Relaxed structures: R-3c Ga2O3(0001) on P63mc CdS(0001)A

3 cells of Ga2O3(0001) on 4 of CdS(0001)A, with [1-100] along [11-20]; the film is strained by −3.9% and −3.9% in the plane and +3.1% along its normal. The learned potential PET-MAD placed the film on the substrate, for up to three pairs of terminations. DFT then relaxed up to 6 Å on each side of the interface, with the rest of the substrate held and the rest of the film rigid, and the same atoms of each slab alone.

The strained slab of R-3c Ga2O3(0001) alone (48 Ga and 72 O atoms), relaxed in r2SCAN+rVV10:
120
Lattice="8.2985 0 0 -4.1492 7.1867 0 0 0 30.24" pbc="T T F"
Ga 4.935 0.959 6.83
Ga 0.785 3.355 6.83
Ga 4.935 5.75 6.83
O 3.46 0.042 7.031
O 6.467 0.141 7.031
O 0.728 0.299 7.031
O -0.689 2.437 7.031
O 2.317 2.537 7.031
O 4.877 2.695 7.031
O 3.46 4.833 7.031
O -1.832 4.932 7.031
O 0.728 5.091 7.031
Ga 2.168 0.959 8.012
Ga 6.318 3.355 8.012
Ga 2.169 5.75 8.012
Ga 7.701 0.959 8.32
Ga 3.552 3.355 8.32
Ga -0.598 5.75 8.32
O 0.872 1.695 9.353
O 3.454 1.714 9.353
O 6.329 1.863 9.353
O -0.695 4.11 9.353
O 5.021 4.091 9.353
O 2.18 4.259 9.353
O 0.872 6.486 9.353
O 3.454 6.505 9.353
O -1.97 6.655 9.353
Ga 4.935 0.959 10.261
Ga 0.785 3.355 10.262
Ga 4.935 5.75 10.261
Ga 2.169 0.959 10.772
Ga 6.318 3.355 10.772
Ga 2.169 5.75 10.772
O 0.79 0.028 11.664
O 3.664 0.231 11.664
O 6.201 0.223 11.664
O 4.939 2.424 11.664
O -0.485 2.626 11.664
O 2.052 2.619 11.664
O 0.79 4.82 11.664
O -2.097 5.014 11.664
O 3.664 5.022 11.663
Ga 7.701 0.959 12.548
Ga 3.552 3.355 12.548
Ga -0.598 5.75 12.548
Ga 4.935 0.959 13.076
Ga 0.786 3.355 13.076
Ga 4.935 5.75 13.076
O 0.668 1.691 13.965
O 6.434 1.69 13.964
O 3.553 1.892 13.965
O 2.285 4.086 13.964
O 4.818 4.087 13.965
O -0.597 4.287 13.965
O -1.864 6.482 13.964
O 0.668 6.483 13.965
O 3.553 6.683 13.965
Ga 2.168 0.96 14.853
Ga 6.317 3.355 14.853
Ga 2.168 5.751 14.853
Ga 7.7 0.96 15.383
Ga 3.551 3.355 15.383
Ga -0.598 5.751 15.383
O 6.317 0.027 16.27
O 0.901 0.228 16.27
O 3.435 0.229 16.271
O 2.168 2.423 16.27
O -0.714 2.624 16.271
O 5.051 2.624 16.27
O -1.982 4.818 16.27
O 0.901 5.019 16.27
O 3.435 5.02 16.271
Ga 4.935 0.959 17.16
Ga 0.786 3.355 17.16
Ga 4.935 5.75 17.16
Ga 2.169 0.959 17.688
Ga 6.319 3.355 17.688
Ga 2.169 5.75 17.688
O 3.668 1.69 18.577
O 6.201 1.691 18.577
O 0.786 1.892 18.577
O -0.481 4.086 18.577
O 2.051 4.087 18.577
O 4.936 4.287 18.577
O -2.098 6.483 18.577
O 3.668 6.482 18.577
O 0.786 6.683 18.577
Ga 7.7 0.96 19.466
Ga 3.551 3.356 19.466
Ga -0.598 5.751 19.466
Ga 4.934 0.959 19.989
Ga 0.785 3.355 19.989
Ga 4.934 5.75 19.989
O 3.538 0.052 20.886
O 0.698 0.226 20.888
O 6.418 0.204 20.886
O -0.611 2.448 20.886
O 2.269 2.6 20.886
O 4.847 2.621 20.888
O 3.538 4.843 20.886
O -1.88 4.995 20.886
O 0.698 5.017 20.888
Ga 2.168 0.959 21.924
Ga 6.318 3.355 21.924
Ga 2.168 5.75 21.924
Ga 7.701 0.958 22.235
Ga 3.552 3.354 22.235
Ga -0.598 5.749 22.235
O 0.844 1.621 23.211
O 3.404 1.773 23.212
O 6.407 1.876 23.212
O 4.994 4.016 23.211
O -0.745 4.169 23.212
O 2.257 4.272 23.212
O 0.844 6.412 23.211
O 3.404 6.564 23.212
O -1.892 6.667 23.212
Ga 4.935 0.959 23.441
Ga 0.786 3.355 23.441
Ga 4.935 5.75 23.441

The interface (28 Cd, 48 Ga, 72 O and 28 S atoms), relaxed in r2SCAN+rVV10:
176
Lattice="8.2985 0 0 -4.1492 7.1867 0 0 0 56" pbc="T T F"
S 2.058 1.144 7.233
S -0.062 4.819 7.235
S 4.183 4.824 7.237
Cd 0.375 2.621 8.217
Cd 3.745 2.622 8.213
Cd 2.059 5.546 8.213
Cd -2.087 5.992 8.194
S -0.014 2.397 10.707
S 4.146 2.396 10.705
S 2.067 5.999 10.703
S -2.083 5.993 10.758
Cd 2.066 1.191 11.54
Cd 6.214 1.201 11.54
Cd -0.017 4.802 11.54
Cd 4.15 4.799 11.539
S 2.075 1.198 14.081
S 6.224 1.198 14.081
S 0 4.791 14.081
S 4.149 4.791 14.081
Cd 0 2.396 14.921
Cd 4.149 2.396 14.921
Cd -2.075 5.989 14.921
Cd 2.075 5.989 14.921
S 0 2.396 17.462
S 4.149 2.396 17.462
S -2.075 5.989 17.462
S 2.075 5.989 17.462
Cd 2.075 1.198 18.301
Cd 6.224 1.198 18.301
Cd 0 4.791 18.301
Cd 4.149 4.791 18.301
S 2.075 1.198 20.842
S 6.224 1.198 20.842
S 0 4.791 20.842
S 4.149 4.791 20.842
Cd 0 2.396 21.682
Cd 4.149 2.396 21.682
Cd -2.075 5.989 21.682
Cd 2.075 5.989 21.682
S 0 2.396 24.222
S 4.149 2.396 24.222
S -2.075 5.989 24.222
S 2.075 5.989 24.222
Cd 2.056 1.188 24.99
Cd 6.237 1.191 24.963
Cd 4.148 4.809 24.977
Cd -0.007 4.79 25.281
S 2.034 1.196 27.495
S 6.2 1.192 27.455
S 4.113 4.781 27.472
Cd 4.124 2.382 27.729
S -0.048 4.783 28.012
Cd -0.044 2.261 28.65
Cd -2.236 6.048 28.631
Cd 2.135 6.044 28.598
S 4.08 7.17 29.795
Ga 3.96 7.133 32.027
Ga 3.952 2.342 32.329
Ga -0.195 4.737 32.307
O 4.007 0.596 32.406
O -0.144 2.988 32.368
O 2.415 3.171 32.408
O 5.438 3.261 32.411
O -1.736 5.567 32.37
O 1.293 5.654 32.374
O 6.588 0.745 32.497
O 1.256 0.86 32.527
O 4.018 5.419 32.505
Ga 6.731 2.335 33.406
Ga 2.569 4.749 33.41
Ga -1.584 7.122 33.414
Ga 1.182 2.329 33.724
Ga 5.327 4.748 33.719
Ga 1.205 7.133 33.715
O -1.581 3.846 34.717
O 1.266 3.983 34.718
O -0.272 6.382 34.717
O 2.574 1.439 34.758
O -0.288 1.627 34.782
O 5.426 1.595 34.751
O 3.861 3.989 34.755
O 2.541 6.213 34.782
O -2.844 6.367 34.784
Ga 3.952 7.131 35.641
Ga 3.955 2.341 35.671
Ga -0.199 4.737 35.663
Ga 6.721 2.334 36.169
Ga 2.572 4.741 36.171
Ga -1.587 7.133 36.172
O 1.071 0.675 37.064
O 6.832 0.677 37.063
O 3.945 0.872 37.061
O 2.682 3.08 37.061
O 5.228 3.068 37.06
O -0.204 3.275 37.058
O -1.462 5.472 37.059
O 1.07 5.461 37.059
O 3.949 5.668 37.063
Ga 1.183 2.34 37.942
Ga 5.332 4.736 37.942
Ga 1.183 7.131 37.942
Ga 3.95 2.34 38.47
Ga -0.199 4.736 38.47
Ga 3.95 7.132 38.47
O 5.331 1.407 39.359
O -0.083 1.609 39.359
O 2.451 1.609 39.359
O 1.182 3.802 39.359
O -1.698 4.005 39.359
O 4.066 4.004 39.359
O -2.967 6.198 39.359
O -0.083 6.4 39.359
O 2.451 6.4 39.359
Ga 6.715 2.34 40.247
Ga 2.566 4.735 40.247
Ga -1.584 7.131 40.247
Ga 1.183 2.34 40.777
Ga 5.332 4.735 40.777
Ga 1.183 7.131 40.777
O 1.298 0.675 41.664
O 3.832 0.676 41.666
O 6.715 0.877 41.665
O -0.317 3.071 41.666
O 5.448 3.071 41.664
O 2.566 3.273 41.665
O 1.299 5.466 41.664
O 3.832 5.467 41.666
O -1.583 5.668 41.665
Ga 3.949 2.34 42.555
Ga -0.2 4.736 42.555
Ga 3.949 7.131 42.555
Ga 6.716 2.34 43.082
Ga 2.567 4.736 43.082
Ga -1.582 7.132 43.082
O -0.201 1.407 43.972
O 2.683 1.609 43.971
O 5.217 1.609 43.971
O 3.948 3.802 43.972
O -1.466 4.004 43.971
O 1.068 4.005 43.971
O -0.201 6.198 43.972
O -3.081 6.4 43.971
O 2.683 6.4 43.971
Ga 1.182 2.34 44.86
Ga 5.331 4.735 44.86
Ga 1.182 7.131 44.86
Ga 3.949 2.339 45.383
Ga -0.2 4.735 45.383
Ga 3.949 7.13 45.383
O 4.037 0.677 46.281
O 6.616 0.7 46.282
O 1.196 0.851 46.281
O -0.113 3.072 46.281
O 2.466 3.095 46.282
O 5.345 3.247 46.281
O -1.683 5.491 46.282
O 4.037 5.468 46.281
O 1.196 5.643 46.281
Ga 6.716 2.34 47.318
Ga 2.566 4.735 47.318
Ga -1.583 7.131 47.318
Ga 1.184 2.339 47.629
Ga 5.334 4.735 47.629
Ga 1.184 7.13 47.629
O 2.479 1.421 48.606
O 5.481 1.524 48.605
O -0.258 1.677 48.606
O -1.67 3.817 48.606
O 1.331 3.919 48.605
O 3.891 4.073 48.606
O 2.479 6.213 48.606
O -2.818 6.315 48.605
O -0.258 6.468 48.606
Ga 3.95 2.34 48.836
Ga -0.199 4.736 48.836
Ga 3.95 7.131 48.836
